Relaxed structures: Ti3Sc on amorphous Al2O3

The learned potential PET-MAD made the oxide and the electrode by melting and quenching. DFT then relaxed the atoms toward forces of 0.1 eV/Å.

A periodic stack of oxide and electrode (Al58O87Sc16Ti46), relaxed in r2SCAN:
207
Lattice="10.5 0 0 0 10.5 0 0 0 25.774" pbc="T T T"
O 7.544 8.616 0.14
Al 10 3.45 0.411
O 7.024 5.901 0.658
O 1.877 6 0.698
Al 0.242 6.444 0.747
O 9.146 2.02 1.2
O 1.262 3.287 1.179
O 4.379 1.806 1.375
O 6.605 3.342 1.421
O 4.082 4.627 1.401
O 9.855 5.009 1.385
Al 9.993 0.465 1.533
O 2.449 9.647 1.521
Al 4.947 0.086 1.683
O 6.723 0.427 1.758
Al 7.296 9.2 1.83
O 0.251 7.794 1.945
Al 7.557 1.95 1.993
O 5.492 8.82 2
Al 4.957 3.27 2.136
Al 2.741 5.575 2.114
O 9.02 9.74 2.346
O 0.842 1.121 2.38
Al 7.029 6.098 2.406
Al 1.751 8.432 2.595
O 7.776 7.654 2.71
O 3.022 7.235 2.822
Al 1.29 2.906 2.937
Al 2.347 0.415 3.041
Al 9.552 4.786 3.122
Al 4.658 7.845 3.174
Al 9.427 8.06 3.159
O 4.126 0.085 3.329
O 7.819 4.808 3.311
O 5.485 6.285 3.287
O 2.089 4.652 3.515
O 7.842 2.187 3.691
O 10.253 3.313 3.759
O 9.903 6.302 3.823
O 2.537 2.037 3.868
O 5.353 3.58 3.852
O 1.466 9.591 3.929
Al 7.2 3.626 4.577
Al 5.122 5.157 4.621
O 4.59 8.497 4.816
O 9.818 8.465 4.832
Al 9.324 2.036 4.883
Al 4.546 10.274 5.019
O 8.843 0.325 5.328
Al 2.172 4.985 5.333
Al 0.046 10.058 5.256
O 0.5 1.38 5.438
O 3.749 5.889 5.451
Al 10.031 6.822 5.478
Al 2.193 1.885 5.619
O 6.521 4.978 5.626
O 8.365 3.15 5.916
O 5.894 0.302 5.988
O 3.178 0.402 6.024
O 0.861 5.858 6.115
Al 4.296 7.444 6.225
O 2.517 3.5 6.258
Al 7.617 0.181 6.653
O 8.844 6.563 6.755
O 0.655 9.503 6.814
O 5.896 7.265 6.919
Al 7.114 5.92 7.079
O 3.109 8.263 7.165
Al 2.296 9.915 7.433
Sc 5.088 0.946 7.928
Sc 7.687 3.128 7.938
Sc 10.213 5.47 8.075
Sc 9.769 8.786 8.152
Sc 3.028 3.559 8.416
Sc 6.29 8.385 8.63
Sc 0.139 1.635 8.802
Sc 2.689 7.545 9.081
Ti 7.784 0.481 9.36
Ti 5.838 5.169 9.75
Sc 2.445 0.112 10.289
Ti 0.742 4.098 10.315
Ti 5.915 2.535 10.438
Ti 8.682 2.948 10.645
Ti 10.154 9.763 10.607
Ti 5.326 10.245 10.722
Ti 0.367 6.897 10.758
Ti 3.138 5.477 10.87
Ti 8.39 5.848 10.894
Ti 7.641 8.577 11.146
Ti 5.081 7.468 11.22
Sc 3.235 2.735 11.615
Ti 0.27 1.979 11.908
Ti 8.431 0.482 12.185
Ti 2.555 7.958 12.183
Ti 5.174 4.833 12.515
Ti 10.328 4.955 12.756
Ti 0.761 9.995 12.947
Ti 5.994 1.272 13.006
Ti 9.42 7.808 12.965
Sc 7.692 3.719 13.192
Ti 3.538 10.404 13.168
Ti 5.886 9.019 13.285
Ti 7.084 6.543 13.455
Ti 2.515 4.948 13.589
Ti 1.806 1.867 14.192
Ti 4.229 7.02 14.279
Ti 1.151 7.483 14.429
Ti 4.262 2.906 14.495
Ti 9.193 1.749 14.564
Ti 8.13 9.79 14.591
Ti 9.322 6.243 15.188
Ti 0.674 3.944 15.299
Ti 5.428 0.082 15.486
Ti 5.719 5.181 15.531
Ti 3.033 9.169 15.592
Ti 0.352 10.371 15.625
Ti 6.581 2.539 15.797
Ti 6.826 8.026 15.765
Ti 8.647 4.026 15.932
Ti 2.201 6.235 16.464
Ti 2.83 1.326 16.644
Ti 3.024 4.031 16.86
Ti 0.18 2.199 17.219
Sc 9.863 8.129 17.179
Sc 8.004 0.355 17.302
Ti 7.531 6.139 17.442
Sc 4.721 7.256 17.659
Ti 2.121 8.31 18.013
Al 4.228 10.148 17.964
Sc 10.392 4.962 18.143
Ti 0.888 0.039 18.254
Al 7.667 3.436 18.265
Sc 4.997 2.645 18.434
O 3.311 3.839 19.026
O 4 8.74 19.047
Al 2.167 2.426 19.175
O 0.411 3.055 19.231
O 6.897 6.923 19.214
O 7.318 10.031 19.171
Al 2.703 5.606 19.299
O 9.6 8.238 19.329
O 8.332 2.161 19.382
O 6.334 4.093 19.367
Al 7.833 8.408 19.62
O 4.312 6.287 19.848
O 1.988 7.378 19.914
Al 5.946 5.646 20.011
O 10.158 5.688 20.135
O 0.561 0.599 20.151
Al 7.233 0.98 20.171
Al 0.257 7.334 20.343
Al 9.827 1.919 20.381
O 5.625 1.6 20.539
Al 3.699 8.057 20.718
O 2.749 1.861 20.961
O 8.646 0.665 21.248
O 1.989 4.893 21.169
Al 1.792 0.442 21.371
Al 0.241 4.668 21.431
O 7.848 8.342 21.431
O 5.288 8.753 21.442
O 2.612 9.388 21.534
Al 4.361 2.078 21.679
O 10.151 3.024 21.771
O 6.247 5.836 21.765
O 4.525 3.83 22.139
O 0.333 7.613 22.164
Al 3.269 5.219 22.297
O 3.522 7.012 22.253
Al 6.486 7.539 22.349
Al 8.398 9.811 22.307
O 7.462 3.201 22.737
Al 6.14 4.36 22.773
Al 1.498 8.816 22.819
O 0.895 0.056 22.899
O 9.837 5.208 22.929
Al 5.269 9.861 22.856
O 6.911 0.007 23.031
O 4.443 0.957 23.114
Al 9.295 3.425 23.378
Al 9.428 6.936 23.382
O 9.238 8.947 23.541
Al 7.356 1.621 23.646
O 7.577 6.894 23.732
O 9.082 1.506 23.809
O 5.443 8.279 23.805
O 3.105 5.493 24.028
Al 3.771 7.279 24.055
Al 0.188 0.923 24.32
O 2.49 8.608 24.338
O 5.796 4.614 24.493
O 0.428 2.869 24.632
O 6.346 2.039 24.962
O 3.598 3.094 24.994
Al 4.668 1.627 25.112
O 8.655 3.912 25.065
O 9.983 7.209 25.137
O 1.89 0.909 25.176
Al 6.482 7.236 25.211
Al 4.163 4.922 25.327
Al 9.17 8.824 25.258
Al 1.998 2.65 25.492
O 4.708 6.728 25.49
Al 2.737 9.914 25.576
O 4.432 10.395 25.639
Al 7.045 4.21 25.69
O 10.134 10.256 25.679

A periodic stack of oxide and electrode (Al58O87Sc16Ti46), relaxed in r2SCAN:
207
Lattice="10.5 0 0 0 10.5 0 0 0 26.5512" pbc="T T T"
O 1.504 2.132 -0.001
Al 8.754 8.682 0.018
O 9.428 10.39 0.011
Al 2.832 6.068 0.193
O 6.197 3.405 0.49
Al 0.465 0.696 0.565
O 3.531 4.3 0.595
O 8.944 4.871 0.662
O 6.253 5.875 0.674
O 4.082 1.422 0.849
O 1.786 9.986 0.818
Al 5.865 1.723 0.862
Al 3.616 10.174 0.884
Al 2.898 2.735 1.022
O 1.137 6.114 1.117
Al 1.094 8.015 1.102
Al 5.771 7.565 1.228
Al 7.276 4.577 1.339
O 4.02 6.947 1.364
O 9.783 8.115 1.412
O 5.009 9.445 1.738
Al 10.147 5.487 1.824
O 10.478 1.251 2.188
O 6.365 1.284 2.497
O 2.351 2.741 2.703
O 1.984 8.198 2.693
O 8.162 9.722 2.679
O 6.678 7.665 2.767
Al 6.331 9.979 2.885
O 7.484 3.983 2.964
O 0.161 4.28 3.023
O 9.02 6.237 2.992
Al 3.322 6.995 2.98
Al 8.468 7.939 3.049
Al 0.638 2.6 3.163
Al 9.377 0.338 3.283
O 2.546 5.504 3.396
Al 3.158 3.921 3.845
Al 6.916 2.448 3.882
O 8.53 1.621 4.066
O 4.774 3.381 4.064
Al 8.315 5.06 4.267
O 4.353 7.398 4.308
Al 1.441 8.772 4.251
O 0.044 9.887 4.34
Al 0.983 5.371 4.514
O 5.98 9.499 4.534
Al 6.255 7.54 4.7
O 0.383 2.058 4.817
O 8.203 8.034 4.846
O 1.171 7.172 5.01
O 6.903 5.844 5.055
O 6.111 1.549 5.3
O 1.992 4.047 5.25
O 9.848 5.219 5.302
O 2.713 9.496 5.258
O 7.869 3.556 5.415
Al 9.213 2.358 5.644
Al 4.808 2.668 5.693
Al 3.966 8.226 5.86
O 3.226 1.94 6.011
Al 6.006 10.414 6.083
Al 10.496 10.405 6.121
Al 1.491 2.553 6.193
O 5.571 7.765 6.441
Al 8.512 8.309 6.529
Al 3.126 0.231 6.649
O 9.125 0.858 6.57
Al 6.917 4.751 6.556
O 5.262 4.022 6.682
Al 1.129 7.453 6.803
O 10.299 8.731 6.771
O 1.32 0.716 6.929
O 10.432 3.171 7.028
O 7.348 9.58 7.035
Al 9.826 4.922 7.112
O 2.832 7.736 7.152
O 0.777 5.915 7.485
O 8.318 7.32 7.98
Sc 8.118 0.481 8.381
Sc 6.267 7.92 8.418
Sc 4.804 4.76 8.508
Ti 7.968 5.379 9.027
Ti 3.23 8.306 9.005
Sc 1.524 0.275 9.118
Sc 4.701 0.625 9.078
Ti 9.809 3.061 9.161
Sc 1.462 5.566 9.416
Ti 6.703 2.706 9.493
Sc 9.551 8.046 9.552
Ti 4.424 6.619 10.731
Ti 9.968 0.507 10.985
Ti 1.381 2.694 11.018
Ti 4.138 3.112 10.956
Ti 5.112 9.046 11.025
Ti 7.616 9.757 11.135
Ti 6.368 4.558 11.171
Ti 9.667 5.345 11.165
Ti 7.324 7.058 11.549
Sc 1.486 8.112 11.489
Ti 8.504 2.692 11.655
Ti 6.048 1.333 11.843
Sc 3.077 0.398 11.94
Sc 2.469 5.274 12.519
Ti 9.386 8.796 12.805
Ti 0.057 3.671 13.204
Ti 5.242 5.995 13.176
Ti 7.994 4.935 13.261
Ti 0.6 0.932 13.417
Ti 8.185 0.449 13.616
Ti 3.068 2.704 13.618
Ti 6.552 8.747 13.56
Ti 5.79 3.257 13.751
Ti 10.233 6.561 13.832
Sc 3.524 8.335 13.964
Ti 5.07 0.64 14.556
Ti 8.389 2.664 14.651
Ti 7.229 6.441 15.206
Ti 0.875 8.91 15.31
Ti 1.96 6.149 15.376
Ti 2.354 0.706 15.472
Ti 1.234 3.282 15.715
Sc 4.477 5.428 15.708
Ti 8.656 8.682 15.748
Ti 9.472 4.868 15.86
Ti 10.023 1.024 15.991
Ti 5.666 8.633 16.03
Ti 3.818 2.682 16.366
Ti 7.158 0.577 16.458
Ti 6.758 3.744 16.5
Ti 0.164 7.013 17.079
Ti 2.797 8.013 17.391
Sc 4.485 0.261 17.703
Ti 8.121 6.068 17.712
Ti 1.449 1.627 17.928
Ti 10.156 9.617 17.922
Sc 9.196 3.048 18.093
Sc 2.323 4.894 18.116
Ti 7.309 8.821 18.244
Sc 5.362 6.018 18.557
Al 5.086 3.086 18.728
O 3.297 9.476 19.058
O 7.202 6.749 19.309
Ti 7.169 0.891 19.42
O 0.784 0.049 19.461
O 0.274 2.661 19.513
Al 4.865 8.66 19.544
O 4.256 4.57 19.587
O 8.818 9.729 19.687
Al 0.687 6.726 19.775
Al 9.845 1.09 19.983
O 5.703 2.085 20.121
O 1.658 5.152 20.21
Al 1.977 9.489 20.231
Al 0.792 3.682 20.849
O 9.606 6.951 20.755
O 1.748 7.806 20.901
Al 7.824 6.551 20.956
Al 3.389 4.498 21.109
Al 9.225 8.681 21.062
O 4.88 9.105 21.318
O 2.335 3.049 21.411
O 7.014 0.495 21.636
O 7.644 8.195 21.718
O 9.991 1.18 21.801
O 2.247 10.296 21.81
Al 5.709 2.112 21.904
O 7.094 5.416 21.95
O 10.303 4.252 22.105
Al 6.452 9.379 22.138
O 4.588 3.582 22.275
O 10.198 9.201 22.411
Al 8.344 1.342 22.526
O 3.269 5.71 22.463
Al 2.248 7.151 22.487
Al 3.882 9.844 22.566
O 4.365 1.089 22.698
Al 0.749 0.203 22.834
Al 3.089 2.329 22.833
O 7.215 2.726 22.765
Al 7.178 4.429 23.337
O 0.708 6.773 23.411
O 3.159 8.389 23.424
Al 10.316 5.188 23.508
O 1.532 1.629 23.638
O 5.741 9.479 23.729
Al 4.15 4.791 23.792
O 8.566 0.491 23.995
Al 10.404 8.333 23.955
O 8.664 4.874 24.249
O 3.092 3.409 24.311
O 1.085 9.623 24.423
O 5.813 4.53 24.497
Al 1.531 2.855 24.903
O 0.472 4.265 24.963
Al 2.594 8.876 25.031
O 9.284 7.913 25.144
O 3.906 5.832 25.308
Al 5.864 9.657 25.446
Al 8.348 0.973 25.604
Al 9.329 4.084 25.685
O 4.054 9.632 25.787
O 9.064 2.452 26.026
O 6.599 0.706 26.111
Al 5.18 4.783 26.217
O 2.067 7.675 26.162
O 6.863 8.546 26.537

A periodic stack of oxide and electrode (Al58O87Sc16Ti46), relaxed in r2SCAN:
207
Lattice="10.5 0 0 0 10.5 0 0 0 26.8047" pbc="T T T"
O 4.808 2.296 0.015
O 7.029 3.911 0.101
O 10.373 7.266 0.105
O 6.06 10.306 0.245
Al 5.346 3.987 0.366
Al 6.038 8.587 0.439
O 0.568 1.552 0.645
O 7.776 8.153 0.805
Al 0.797 3.313 0.863
Al 2.639 5.254 0.883
Al 5.803 1.217 1.143
O 4.479 8.324 1.222
O 0.53 9.439 1.184
Al 8.052 3.456 1.41
O 2.445 3.588 1.651
O 9.804 3.785 1.682
O 7.401 1.793 1.9
O 1.892 6.502 1.877
Al 0.49 7.704 1.856
Al 0.757 0.447 2.061
O 5.061 4.085 2.196
O 4.642 1.393 2.534
O 9.507 6.822 2.524
O 6.251 6.939 2.591
Al 3.723 2.965 2.731
O 7.763 4.668 2.66
Al 7.919 7.729 2.651
Al 4.659 7.745 2.822
O 2.163 0.613 3.018
Al 6.161 5.219 3.047
Al 8.087 0.695 3.148
O 9.882 0.789 3.149
Al 9.558 5.075 3.116
O 7.662 9.478 3.115
Al 3.754 0.233 3.587
O 3.852 6.384 3.629
O 0.805 4.95 3.679
Al 1.979 6.374 3.721
O 1.141 7.987 3.711
O 4.429 9.088 4.03
O 3.219 3.383 4.413
O 7.946 7.475 4.544
O 6.054 5.307 4.804
Al 0.002 0.754 4.856
O 7.567 0.808 4.855
O 8.922 4.78 4.877
O 0.306 2.49 5.016
Al 1.545 3.981 4.999
Al 7.805 9.284 4.965
O 3.978 0.972 5.163
Al 0.523 8.682 5.221
O 9.553 9.685 5.225
Al 4.299 5.729 5.34
Al 7.677 5.954 5.386
O 2.383 5.766 5.451
O 1.366 10.291 5.573
Al 4.821 8.821 5.824
Al 4.098 2.678 5.919
Al 9.673 3.573 5.942
O 6.524 9.062 6.182
O 0.228 7.378 6.304
Al 2.791 0.436 6.41
O 4.716 7.122 6.373
Al 7.198 1.435 6.526
O 0.616 4.386 6.519
O 5.771 2.531 6.562
O 4.249 4.448 6.66
O 8.613 2.562 6.839
O 2.789 2.098 7.036
Al 1.184 6.018 7.005
O 3.671 9.531 6.951
O 7.9 6.256 7.104
Al 5.579 3.854 7.927
Ti 6.384 7.449 7.892
Sc 9.368 7.688 7.881
Sc 3.773 6.003 8.182
Sc 8.875 1.833 8.81
Ti 7.238 9.769 8.783
Sc 2.528 2.77 9.031
Ti 7.793 5.302 8.965
Sc 4.037 9.014 8.959
Sc 5.491 1.32 9.291
Ti 1.151 7.136 9.511
Sc 1.415 10.318 9.58
Ti 10.278 4.83 10.441
Ti 9.564 9.666 10.393
Sc 5.455 6.491 10.483
Ti 8.136 7.635 10.484
Ti 5.023 3.722 10.597
Ti 2.654 5.281 10.835
Ti 7.519 0.715 11.23
Ti 0.021 1.926 11.21
Ti 8.004 3.291 11.196
Ti 3.428 0.349 11.44
Ti 2.676 8.203 11.423
Sc 5.774 9.114 11.746
Ti 7.906 5.559 11.901
Ti 0.128 7.316 11.912
Ti 2.622 2.969 12.046
Ti 0.848 10.06 12.544
Sc 5.337 1.909 12.977
Ti 4.622 5.081 12.987
Ti 8.599 9.121 13.069
Ti 10.102 4.032 13.194
Ti 1.912 5.629 13.434
Ti 8.858 1.47 13.513
Ti 6.818 7.058 13.78
Ti 3.892 7.891 13.835
Ti 1.053 1.834 14.028
Ti 7.252 3.693 13.99
Ti 9.628 6.682 14.152
Ti 3.189 0.116 14.25
Ti 6.034 9.905 14.567
Ti 1.32 8.218 14.659
Ti 2.796 3.523 15.051
Ti 5.156 4.77 15.697
Sc 10.067 10.299 15.668
Ti 4.766 1.759 15.845
Ti 0.602 4.911 15.848
Ti 8.22 5.254 15.887
Ti 7.397 1.479 16.003
Ti 9.785 2.612 15.951
Ti 2.869 6.363 15.961
Ti 8.196 8.213 16.014
Ti 5.84 7.4 16.111
Ti 3.438 8.948 16.343
Sc 1.885 1.427 16.953
Sc 5.966 9.979 17.639
Ti 2.917 4.442 17.7
Sc 0.276 7.28 17.654
Sc 6.275 3.443 17.908
Ti 4.768 6.65 18.036
Ti 9.461 4.153 18.129
Ti 7.651 6.083 18.208
Sc 8.969 0.988 18.485
O 1.255 7.727 19.61
O 2.557 4.901 19.714
O 4.132 7.54 19.731
O 5.318 10.203 19.683
O 6.205 2.792 19.94
O 9.192 2.872 19.889
Al 2.604 6.649 19.91
Al 7.763 4.011 20.174
Al 6.287 1.004 20.338
O 7.907 0.411 20.363
Al 9.334 6.701 20.432
O 1.444 2.435 20.468
Al 4.211 9.128 20.505
O 2.64 10.046 20.461
O 9.515 8.485 20.647
Al 0.9 9.193 20.561
O 10.46 0.325 20.653
O 7.82 5.8 20.944
Al 10.324 2.103 20.971
Al 2.465 3.773 21.018
Al 2.582 1.182 21.128
O 3.768 2.551 21.106
Al 8.986 9.971 21.306
Al 5.375 3.188 21.599
O 5.181 5.054 21.703
O 2.72 6.599 21.795
O 5.811 1.28 22.019
O 7.293 3.539 21.985
O 10.18 6.383 22.039
O 4.601 8.641 22.2
Al 6.916 5.334 22.391
O 1.109 8.814 22.357
Al 4.452 6.59 22.48
Al 1.233 7.068 22.627
O 1.84 0.942 22.727
O 10.085 2.686 22.651
O 2.143 3.854 22.784
O 9.323 10.161 23.05
O 6.227 6.768 23.177
Al 8.492 3.14 23.304
O 5.087 3.268 23.546
Al 0.68 10.184 23.497
Al 5.881 1.718 23.701
Al 1.279 2.385 23.699
O 8.334 4.897 23.701
Al 9.481 6.215 23.696
Al 4.95 9.523 23.726
Al 3.524 4.029 23.936
O 7.632 1.722 24.144
O 3.891 5.787 24.098
O 6.762 9.417 24.122
O 0.679 6.391 24.234
Al 8.249 0.013 24.425
O 4.683 0.655 24.427
Al 6.913 7.651 24.492
O 0.377 1.191 24.697
O 8.63 7.424 24.78
O 3.976 8.521 24.787
O 2.723 2.732 24.925
O 1.05 9.272 25.025
Al 4.202 6.756 25.594
Al 3.655 1.417 25.723
Al 2.61 8.971 25.806
Al 0.981 6.376 25.939
O 5.903 7.339 25.896
O 9.159 10.008 25.881
Al 0.491 0.184 26.176
O 2.531 7.186 26.221
O 2.646 0.146 26.372
Al 9.052 8.285 26.395
O 1.247 4.758 26.619
O 4.173 5.254 26.747

A periodic stack of oxide and electrode (Al58O87Sc16Ti46), relaxed in r2SCAN:
207
Lattice="10.5 0 0 0 10.5 0 0 0 27.1063" pbc="T T T"
O 4.959 2.799 0.091
O 5.995 7.577 0.221
Al 2.334 5.507 0.272
O 5.366 10.464 0.344
Al 9.539 5.334 0.42
Al 4.706 8.825 0.438
Al 6.607 3.225 0.642
O 8.909 3.63 0.683
Al 9.972 9.648 0.708
Al 7.047 0.035 0.864
O 0.69 5.125 0.945
O 7.459 1.716 0.991
O 8.54 6.551 0.992
O 2.642 7.094 1.039
O 10.209 0.868 1.077
O 1.45 9.398 1.146
Al 1.614 0.764 1.371
Al 6.913 6.517 1.445
O 6.124 4.841 1.484
O 3.318 1.371 1.837
O 2.898 4.488 1.809
Al 9.135 2.152 1.877
O 4.316 8.898 2.195
Al 4.549 4.739 2.349
O 9.749 8.804 2.283
Al 1.229 4.275 2.438
O 7.03 9.74 2.492
O 0.309 2.768 2.643
Al 3.294 7.508 2.607
Al 0.905 9.088 2.889
O 7.143 7.17 3.132
O 1.3 0.26 3.171
O 4.49 6.323 3.181
Al 8.255 8.63 3.232
O 8.287 1.879 3.439
Al 3.892 1.999 3.368
Al 5.433 9.712 3.402
O 1.923 7.864 3.643
O 4.788 3.578 3.652
O 5.28 0.955 3.789
Al 0.906 1.722 3.993
O 1.153 4.988 4.022
O 2.453 2.561 4.316
Al 5.789 6.958 4.31
Al 6.913 1.604 4.485
O 5.408 8.578 4.7
O 9.046 9.07 4.754
Al 2.352 4.188 5.339
O 8.785 4.991 5.288
Al 10.441 5.264 5.343
O 0.021 1.22 5.379
Al 5.295 4.019 5.356
O 6.067 5.628 5.448
Al 1.883 7.452 5.462
O 7.242 0.28 5.591
O 6.515 2.845 5.72
O 0.166 7.015 5.726
Al 9.003 0.253 5.784
O 2.668 5.93 5.885
O 2.245 9.007 6.048
O 0.778 3.855 6.199
O 3.839 3.727 6.314
Al 9.398 8.149 6.268
Al 7.642 5.568 6.426
Al 10.49 2.384 6.755
O 8.819 1.888 6.967
O 8.082 7.203 6.962
O 9.362 9.681 7.183
Al 7.251 2.607 7.532
Sc 6.33 10.051 7.486
Ti 3.185 9.424 7.56
O 7.474 4.459 7.804
Sc 4.133 2.212 7.918
Sc 3.137 5.622 7.972
O 0.675 1.715 8.214
Sc 9.331 0.577 8.828
Sc 8.151 7.451 9.121
Ti 4.874 7.682 9.287
Ti 5.971 4.372 9.355
Al 0.562 6.007 9.42
Ti 0.88 3.264 9.549
Ti 1.903 0.736 9.556
Ti 8.716 4.63 9.63
Ti 2.231 8.175 9.713
Ti 4.347 10.336 9.665
Ti 6.319 1.669 9.91
Ti 3.63 2.908 10.593
Ti 6.643 9.414 10.596
Ti 3.206 5.852 10.926
Ti 6.106 6.329 11.145
Ti 8.758 2.584 11.164
Ti 9.928 7.52 11.53
Ti 9.151 10.268 11.618
Ti 0.893 1.739 11.802
Ti 0.28 4.545 11.784
Ti 4.312 8.303 12.03
Ti 1.538 9.492 11.96
Ti 3.704 0.603 12.321
Sc 5.961 3.488 12.443
Ti 8.422 5.276 12.463
Ti 6.499 0.606 12.874
Ti 1.72 6.662 13.03
Sc 7.471 8.157 12.984
Sc 2.619 3.818 13.292
Ti 4.562 5.96 13.587
Ti 10.225 9.213 13.846
Sc 9.041 1.667 13.878
Ti 1.542 0.935 14.203
Ti 0.004 3.966 14.417
Ti 9.845 6.651 14.544
Ti 2.347 8.758 14.474
Ti 5.063 9.649 14.568
Ti 4.27 2.106 14.737
Sc 7.47 4.072 15.296
Ti 7.92 9.905 15.284
Ti 6.637 6.902 15.421
Ti 1.936 5.608 15.61
Ti 6.538 1.335 15.951
Ti 4.067 7.295 15.974
Ti 4.727 4.577 16.083
Ti 0.24 10.487 16.241
Ti 3.134 0.087 16.351
Ti 1.897 2.68 16.425
Ti 9.481 2.411 16.704
Ti 9.728 5.19 16.755
Ti 8.748 7.95 16.83
Ti 6.051 9.133 17.151
Sc 1.308 8.059 17.363
Ti 4.523 2.201 17.666
Sc 2.837 4.872 18.224
O 9.056 6.45 18.225
Sc 8.439 0.107 18.255
Sc 6.848 6.175 18.268
Sc 7.526 3.189 18.547
Sc 1.548 0.781 18.715
Al 0.353 3.443 18.728
O 0.968 7.738 19.444
Al 10.161 6.54 19.589
O 0.736 5.052 19.824
O 3.069 3.685 20.128
O 0.684 2.241 20.155
O 9.043 0.207 20.332
Al 4.818 4.29 20.438
O 7.058 5.78 20.388
O 2.649 0.613 20.534
O 8.403 3.255 20.618
Al 9.532 1.878 20.759
O 9.121 7.439 20.751
Al 4.074 10.076 20.881
Al 2.421 2.28 21.084
Al 2.047 5.006 21.146
Al 1.525 8.103 21.056
O 3.227 8.458 21.121
Al 9.194 9.181 21.179
O 3.819 5.656 21.255
Al 7.492 4.465 21.519
Al 7.49 7.083 21.595
O 5.922 3.712 21.84
O 0.365 9.203 21.899
O 1.483 6.55 21.97
Al 4.072 7.208 22.098
O 1.615 3.563 22.204
O 5.804 7.52 22.158
O 7.806 8.9 22.256
O 3.76 2.267 22.351
O 9.825 1.86 22.534
O 4.634 10.006 22.69
O 8.04 5.717 22.766
Al 6.165 9.134 22.912
Al 5.473 2.371 22.995
O 6.95 1.436 23.384
Al 0.234 3.133 23.52
Al 3.024 3.403 23.574
O 10.462 4.902 23.673
Al 0.365 9.21 23.671
Al 8.644 1.24 23.759
Al 1.235 6.165 23.756
O 3.521 7.631 23.797
O 2.734 5.143 23.877
O 10.443 7.467 23.994
Al 9.123 6.109 24.196
O 4.677 3.288 24.347
O 1.838 9.909 24.327
O 9.365 10.089 24.29
O 1.69 2.456 24.4
Al 3.938 9.419 24.47
O 5.783 8.864 24.675
O 9.346 2.512 24.823
Al 3.579 6.24 25.013
Al 2.223 0.95 25.119
O 5.396 5.965 25.089
O 8.043 7.429 25.058
O 3.964 0.643 25.232
Al 6.328 7.378 25.489
Al 8.954 8.851 25.562
Al 5.14 4.16 25.783
O 9.246 5.206 25.79
O 1.862 6.628 25.791
Al 8.616 3.578 25.952
O 6.9 3.804 26.076
O 3.484 8.733 26.273
O 3.649 4.968 26.386
O 0.037 8.673 26.409
Al 1.82 8.187 26.813
O 2.181 1.187 26.85
O 8.291 9.685 27.021
Al 4.068 1.26 27.073
